Relaxed structures from a DFT study of the reaction SnH4(g) → SnH3* + H* (dissociative adsorption) at the two atoms of one dimer (bare Ge and bare Ge) on otherwise H-covered Si(001)-2×1

They can include metastable forms and reference structures, such as a clean host or a free molecule. Learned potentials proposed many of the starting structures, and made any amorphous part.

A slab (Ge2H50Si110Sn), relaxed in r2SCAN+rVV10 with the first 64 atoms held:
163
Lattice="15.3748 0 0 0 15.3748 0 0 0 25" pbc="T T F"
H 1.922 0.789 6
H 5.766 0.789 6
H 9.609 0.789 6
H 13.453 0.789 6
H 1.922 3.055 6
H 5.766 3.055 6
H 9.609 3.055 6
H 13.453 3.055 6
H 1.922 4.633 6
H 5.766 4.633 6
H 9.609 4.633 6
H 13.453 4.633 6
H 1.922 6.899 6
H 5.766 6.899 6
H 9.609 6.899 6
H 13.453 6.899 6
H 1.922 8.476 6
H 5.766 8.476 6
H 9.609 8.476 6
H 13.453 8.476 6
H 1.922 10.742 6
H 5.766 10.742 6
H 9.609 10.742 6
H 13.453 10.742 6
H 1.922 12.32 6
H 5.766 12.32 6
H 9.609 12.32 6
H 13.453 12.32 6
H 1.922 14.586 6
H 5.766 14.586 6
H 9.609 14.586 6
H 13.453 14.586 6
Si 1.922 1.922 6.968
Si 5.766 1.922 6.968
Si 9.609 1.922 6.968
Si 13.453 1.922 6.968
Si 1.922 5.766 6.968
Si 5.766 5.766 6.968
Si 9.609 5.766 6.968
Si 13.453 5.766 6.968
Si 1.922 9.609 6.968
Si 5.766 9.609 6.968
Si 9.609 9.609 6.968
Si 13.453 9.609 6.968
Si 1.922 13.453 6.968
Si 5.766 13.453 6.968
Si 9.609 13.453 6.968
Si 13.453 13.453 6.968
Si 0 1.922 8.327
Si 3.844 1.922 8.327
Si 7.687 1.922 8.327
Si 11.531 1.922 8.327
Si 0 5.766 8.327
Si 3.844 5.766 8.327
Si 7.687 5.766 8.327
Si 11.531 5.766 8.327
Si 0 9.609 8.327
Si 3.844 9.609 8.327
Si 7.687 9.609 8.327
Si 11.531 9.609 8.327
Si 0 13.453 8.327
Si 3.844 13.453 8.327
Si 7.687 13.453 8.327
Si 11.531 13.453 8.327
Si 3.878 0 9.685
Si 7.656 0 9.684
Si 11.566 0 9.683
Si 15.343 0 9.683
Si 3.875 3.843 9.683
Si 7.657 3.844 9.685
Si 11.566 3.843 9.683
Si 15.34 3.844 9.684
Si 3.874 7.687 9.684
Si 7.66 7.687 9.684
Si 11.567 7.688 9.685
Si 15.338 7.687 9.685
Si 3.873 11.532 9.682
Si 7.656 11.53 9.685
Si 11.562 11.531 9.685
Si 15.337 11.531 9.684
Si 1.923 0.001 10.958
Si 1.921 3.845 10.958
Si 9.613 3.842 10.959
Si 1.919 7.688 10.957
Si 9.611 7.686 10.961
Si 1.918 11.533 10.956
Si 9.609 11.528 10.964
Si 9.611 15.373 10.956
Si 5.767 0.001 11.127
Si 13.456 -0.001 11.123
Si 5.765 3.84 11.122
Si 13.452 3.847 11.128
Si 5.768 7.687 11.12
Si 13.453 7.688 11.132
Si 5.763 11.538 11.12
Si 13.45 11.527 11.129
Si 1.923 1.923 12.274
Si 9.616 1.919 12.272
Si 1.919 5.766 12.275
Si 9.653 5.765 12.279
Si 1.913 9.611 12.271
Si 9.645 9.603 12.287
Si 1.921 13.454 12.274
Si 9.614 13.453 12.274
Si 5.768 1.923 12.53
Si 13.454 1.921 12.522
Si 5.758 5.766 12.519
Si 13.433 5.765 12.533
Si 5.752 9.611 12.515
Si 13.428 9.61 12.535
Si 5.768 13.454 12.531
Si 13.452 13.453 12.523
Si 7.8 5.717 13.733
Si 7.785 9.665 13.741
Si 0.108 1.922 13.766
Si 3.736 1.922 13.768
Si 7.803 1.916 13.765
Si 11.428 1.922 13.765
Si 0.098 5.765 13.758
Si 3.732 5.767 13.772
Si 11.428 5.837 13.813
Si 11.423 9.536 13.819
Si 0.095 9.613 13.758
Si 3.727 9.615 13.764
Si 11.426 13.449 13.767
Si 0.107 13.454 13.765
Si 3.734 13.455 13.767
Si 7.802 13.459 13.769
Ge 8.671 7.693 14.777
Si 0.716 0.001 14.985
Si 3.124 0.001 14.987
Si 8.416 0.001 14.989
Si 10.824 -0.001 14.984
Si 0.712 3.847 14.984
Si 3.121 3.843 14.987
Si 8.446 3.829 14.976
Si 10.853 3.862 14.966
Si 0.696 7.69 14.975
Si 3.101 7.694 14.973
Si 0.711 11.53 14.983
Si 3.119 11.534 14.986
Si 8.436 11.547 14.987
Si 10.845 11.511 14.971
Ge 11.123 7.683 15.424
H 0.183 0.001 16.38
H 3.66 0.001 16.381
H 7.877 0.003 16.382
H 11.356 0 16.379
H 0.181 3.846 16.38
H 3.656 3.845 16.383
H 11.356 3.833 16.373
H 7.894 3.853 16.367
H 5.738 5.943 16.443
H 0.175 7.689 16.375
H 3.612 7.707 16.378
H 7.861 7.79 16.436
H 0.179 11.53 16.379
H 3.657 11.528 16.38
H 7.882 11.518 16.375
H 11.352 11.542 16.377
Sn 6.664 6.939 17.459
H 5.791 8.221 18.158
H 7.621 6.09 18.579

A slab (Ge2H50Si110Sn), relaxed in r2SCAN+rVV10 with the first 64 atoms held:
163
Lattice="15.3748 0 0 0 15.3748 0 0 0 25" pbc="T T F"
H 1.922 0.789 6
H 5.766 0.789 6
H 9.609 0.789 6
H 13.453 0.789 6
H 1.922 3.055 6
H 5.766 3.055 6
H 9.609 3.055 6
H 13.453 3.055 6
H 1.922 4.633 6
H 5.766 4.633 6
H 9.609 4.633 6
H 13.453 4.633 6
H 1.922 6.899 6
H 5.766 6.899 6
H 9.609 6.899 6
H 13.453 6.899 6
H 1.922 8.476 6
H 5.766 8.476 6
H 9.609 8.476 6
H 13.453 8.476 6
H 1.922 10.742 6
H 5.766 10.742 6
H 9.609 10.742 6
H 13.453 10.742 6
H 1.922 12.32 6
H 5.766 12.32 6
H 9.609 12.32 6
H 13.453 12.32 6
H 1.922 14.586 6
H 5.766 14.586 6
H 9.609 14.586 6
H 13.453 14.586 6
Si 1.922 1.922 6.968
Si 5.766 1.922 6.968
Si 9.609 1.922 6.968
Si 13.453 1.922 6.968
Si 1.922 5.766 6.968
Si 5.766 5.766 6.968
Si 9.609 5.766 6.968
Si 13.453 5.766 6.968
Si 1.922 9.609 6.968
Si 5.766 9.609 6.968
Si 9.609 9.609 6.968
Si 13.453 9.609 6.968
Si 1.922 13.453 6.968
Si 5.766 13.453 6.968
Si 9.609 13.453 6.968
Si 13.453 13.453 6.968
Si 0 1.922 8.327
Si 3.844 1.922 8.327
Si 7.687 1.922 8.327
Si 11.531 1.922 8.327
Si 0 5.766 8.327
Si 3.844 5.766 8.327
Si 7.687 5.766 8.327
Si 11.531 5.766 8.327
Si 0 9.609 8.327
Si 3.844 9.609 8.327
Si 7.687 9.609 8.327
Si 11.531 9.609 8.327
Si 0 13.453 8.327
Si 3.844 13.453 8.327
Si 7.687 13.453 8.327
Si 11.531 13.453 8.327
Si 3.877 0 9.684
Si 7.656 0 9.684
Si 11.566 0 9.682
Si 15.342 0 9.683
Si 3.873 3.843 9.682
Si 7.657 3.844 9.684
Si 11.566 3.844 9.685
Si 15.338 3.844 9.685
Si 3.873 7.687 9.683
Si 7.66 7.687 9.684
Si 11.567 7.687 9.687
Si 15.337 7.687 9.685
Si 3.872 11.532 9.682
Si 7.657 11.531 9.684
Si 11.565 11.531 9.685
Si 15.338 11.531 9.685
Si 1.922 0 10.958
Si 9.612 -0.001 10.955
Si 1.919 3.844 10.957
Si 9.612 3.844 10.96
Si 1.919 7.687 10.957
Si 9.611 7.686 10.963
Si 1.919 11.531 10.957
Si 9.61 11.529 10.962
Si 5.767 -0.001 11.125
Si 13.455 0 11.124
Si 5.763 3.838 11.118
Si 13.451 3.85 11.132
Si 5.767 7.687 11.118
Si 13.453 7.687 11.135
Si 5.762 11.538 11.117
Si 13.451 11.525 11.131
Si 1.921 1.922 12.274
Si 9.616 1.92 12.271
Si 1.917 5.766 12.274
Si 9.649 5.766 12.284
Si 1.916 9.609 12.273
Si 9.65 9.605 12.284
Si 1.921 13.453 12.274
Si 9.614 13.454 12.273
Si 5.765 1.921 12.527
Si 13.452 1.923 12.524
Si 5.753 5.763 12.513
Si 13.432 5.767 12.542
Si 5.75 9.613 12.51
Si 13.432 9.608 12.54
Si 5.767 13.453 12.529
Si 13.453 13.453 12.524
Si 7.787 5.712 13.733
Si 7.783 9.675 13.73
Si 0.108 1.922 13.766
Si 3.734 1.921 13.766
Si 7.8 1.915 13.76
Si 11.425 1.925 13.768
Si 0.101 5.767 13.765
Si 3.732 5.764 13.766
Si 11.422 5.84 13.821
Si 11.424 9.538 13.819
Si 0.101 9.608 13.764
Si 3.73 9.612 13.765
Si 0.108 13.453 13.766
Si 3.734 13.454 13.767
Si 7.801 13.46 13.766
Si 11.426 13.451 13.767
Ge 8.65 7.697 14.76
Si 0.717 0 14.985
Si 3.125 0 14.986
Si 8.413 0.002 14.987
Si 10.821 0 14.984
Si 0.715 3.846 14.985
Si 3.123 3.842 14.985
Si 8.433 3.826 14.976
Si 10.843 3.864 14.972
Si 0.717 7.688 14.985
Si 3.125 7.688 14.982
Si 0.714 11.528 14.984
Si 3.122 11.533 14.986
Si 8.436 11.549 14.985
Si 10.845 11.513 14.971
Ge 11.094 7.692 15.422
H 7.617 7.815 16.299
H 0.184 0 16.38
H 3.661 0.001 16.38
H 7.873 0.004 16.38
H 11.351 0.001 16.38
H 0.185 3.843 16.381
H 3.661 3.845 16.38
H 7.869 3.84 16.361
H 11.342 3.834 16.381
H 0.19 7.688 16.383
H 3.668 7.69 16.376
H 0.183 11.53 16.38
H 3.661 11.529 16.379
H 7.878 11.519 16.372
H 11.349 11.542 16.378
H 8.98 5.975 17.927
Sn 7.691 7.075 17.924
H 6.163 6.346 18.106
H 7.933 8.41 18.949
